Relaxed surfaces of CrO2 (Pmmn)

Miller indices refer to the conventional cell with roughly a = 2.9 Å, b = 3.7 Å, c = 6.0 Å. A slab's termination, or an adsorbate's site, needn't be the most stable one. Unless it was free, the lattice is the bulk crystal's, which may come from another functional.

A (001) slab (4 Cr and 8 O atoms, net moment 8 μB), relaxed in r2SCAN+rVV10:
12
Lattice="2.874 0 0 0 3.6914 0 0 0 24.2447" pbc="T T F"
O 2.155 0.923 7.144
Cr 0.718 0.923 8.193
O 0.718 2.769 8.721
O 2.155 0.923 9.692
Cr 2.155 2.769 10.221
O 0.718 2.769 11.27
O 2.155 0.923 12.974
Cr 0.718 0.923 14.024
O 0.718 2.769 14.553
O 2.155 0.923 15.523
Cr 2.155 2.769 16.052
O 0.718 2.769 17.101
